Relaxed surfaces of AcSe2 (P21/c)

Miller indices refer to the conventional cell with roughly a = 8.9 Å, b = 4.4 Å, c = 8.8 Å, beta = 90.1°. A slab's termination, or an adsorbate's site, needn't be the most stable one. Unless it was free, the lattice is the bulk crystal's, which may come from another functional.

A (100) slab (8 Ac and 16 Se atoms), relaxed in r2SCAN+rVV10:
24
Lattice="4.397 0 0 0 8.7425 0 0 0 31.1125" pbc="T T F"
Se 3.241 1.107 7.823
Se 3.355 5.479 7.823
Ac 0.936 3.242 8.699
Ac 1.262 7.614 8.699
Se 2.917 3.382 11.109
Se 3.678 7.753 11.109
Se 0.756 0.999 11.151
Se 1.443 5.371 11.151
Ac 3.171 1.126 13.58
Ac 3.425 5.497 13.58
Se 1.063 3.284 14.364
Se 1.136 7.656 14.364
Se 3.262 1.101 16.748
Se 3.334 5.472 16.748
Ac 0.972 3.26 17.532
Ac 1.226 7.631 17.532
Se 0.719 1.003 20.003
Se 2.954 3.386 19.962
Se 1.48 5.374 20.003
Se 3.641 7.757 19.962
Ac 3.135 1.143 22.413
Ac 3.461 5.514 22.413
Se 1.042 3.278 23.289
Se 1.156 7.649 23.289

A (111) slab (12 Ac and 24 Se atoms), relaxed in r2SCAN+rVV10:
36
Lattice="9.786 0 0 1.9819 9.6802 0 0 0 26.5854" pbc="T T F"
Se 6.16 5.333 7.982
Se 5.543 1.257 8.52
Ac 3.493 4.065 8.756
Se 2.104 1.033 9.288
Ac 6.086 8.11 9.398
Se 10.354 4.493 9.648
Se 9.508 0.774 9.758
Se 3.396 6.912 9.93
Ac 7.493 3.456 10.052
Se 6.451 0.398 10.602
Ac 10.366 7.348 10.884
Se 4.399 3.581 11.512
Se 7.365 6.266 11.526
Ac 1.348 2.402 12.06
Se 5.279 9.381 12.284
Ac 4.268 6.454 12.893
Se 2.166 9.044 13.12
Se 8.283 2.856 13.208
Se 1.423 5.355 13.377
Se 9.522 8.847 13.466
Ac 5.438 1.757 13.692
Se 6.409 8.51 14.301
Ac 8.358 5.809 14.526
Se 2.342 1.945 15.06
Se 5.308 4.63 15.074
Ac 9.126 0.863 15.701
Se 3.255 7.813 15.984
Ac 2.213 4.755 16.533
Se 6.31 1.298 16.655
Se 9.984 7.437 16.827
Se 9.138 3.717 16.938
Ac 3.62 0.101 17.187
Se 7.602 7.178 17.297
Ac 6.213 4.146 17.829
Se 4.163 6.954 18.065
Se 3.546 2.878 18.603

A (112) slab (16 Ac and 32 Se atoms), relaxed in r2SCAN+rVV10:
48
Lattice="9.881 0 0 -3.9196 11.7646 0 0 0 26.0199" pbc="T T F"
Se 6.325 0.478 8.187
Ac 4.789 3.21 8.16
Se 4.373 6.409 8.212
Se 2.459 1.07 8.288
Se 1.676 3.398 8.252
Ac 2.582 9.09 8.324
Se -0.509 9.774 8.708
Se 7.548 4.156 8.987
Se 0.53 6.438 8.981
Se 5.443 10.029 9.098
Ac 9.176 1.394 9.196
Ac 7.245 7.448 9.355
Ac 0.568 11.727 10.849
Ac 2.862 5.75 10.918
Se 4.406 3.09 11.182
Se -0.23 6.223 11.26
Se 2.421 9.007 11.262
Se 0.643 3.156 11.513
Se 1.346 0.83 11.711
Se -1.56 9.437 11.818
Se 7.449 0.91 11.907
Se 5.654 6.783 11.95
Ac 7.277 4.037 12.047
Ac 5.238 10.051 12.202
Ac 0.827 8.393 13.818
Ac 2.708 2.643 13.973
Se 2.536 5.77 14.113
Se 0.411 11.661 14.07
Se -2.256 9.007 14.202
Se -1.243 5.849 14.309
Se -0.54 3.524 14.507
Se 0.334 0.457 14.76
Se 5.579 3.59 14.837
Se 3.644 9.438 14.758
Ac 7.122 0.93 15.102
Ac 5.497 6.718 15.171
Ac -1.18 10.997 16.665
Ac 0.809 5.286 16.824
Se 0.622 8.415 16.922
Se 9.454 0.241 17.039
Se 2.437 2.524 17.033
Se 6.574 8.67 17.312
Se 7.525 5.61 17.732
Ac 3.484 9.354 17.696
Se 5.612 0.271 17.808
Se 8.308 3.282 17.768
Se 3.66 6.202 17.833
Ac 5.195 3.469 17.86

A (112) slab (16 Ac and 32 Se atoms), relaxed in r2SCAN+rVV10:
48
Lattice="9.881 0 0 -3.9196 11.7646 0 0 0 26.0199" pbc="T T F"
Se 6.307 0.475 8.179
Ac 4.78 3.211 8.175
Se 4.363 6.401 8.215
Se 2.449 1.065 8.312
Ac 2.549 9.077 8.328
Se 1.653 3.375 8.387
Se -0.522 9.794 8.715
Se 7.54 4.153 8.991
Se 0.531 6.417 9.008
Se 5.424 10.021 9.095
Ac 9.135 1.372 9.203
Ac 7.259 7.46 9.357
Ac 2.86 5.757 10.928
Ac 0.571 11.717 10.852
Se 4.402 3.087 11.19
Se -0.239 6.229 11.288
Se 2.422 9.009 11.269
Se 0.63 3.162 11.555
Se 1.344 0.834 11.693
Se -1.563 9.449 11.811
Se 7.449 0.916 11.903
Se 5.654 6.791 11.949
Ac 7.257 4.051 12.045
Ac 5.247 10.052 12.207
Ac 0.818 8.393 13.813
Ac 2.728 2.629 13.975
Se 2.536 5.764 14.117
Se 0.411 11.653 14.071
Se -2.253 8.996 14.209
Se -1.24 5.846 14.327
Se -0.527 3.518 14.465
Se 0.343 0.451 14.732
Se 5.583 3.592 14.83
Se 3.643 9.435 14.751
Ac 7.125 0.923 15.092
Ac 5.494 6.727 15.167
Ac -1.194 10.985 16.663
Ac 0.85 5.308 16.817
Se 0.641 8.424 16.925
Se 9.453 0.263 17.012
Se 2.445 2.527 17.029
Se 6.587 8.65 17.305
Se 8.331 3.305 17.633
Se 7.535 5.614 17.708
Ac 3.516 9.367 17.692
Se 5.621 0.279 17.805
Ac 5.205 3.468 17.844
Se 3.678 6.205 17.841
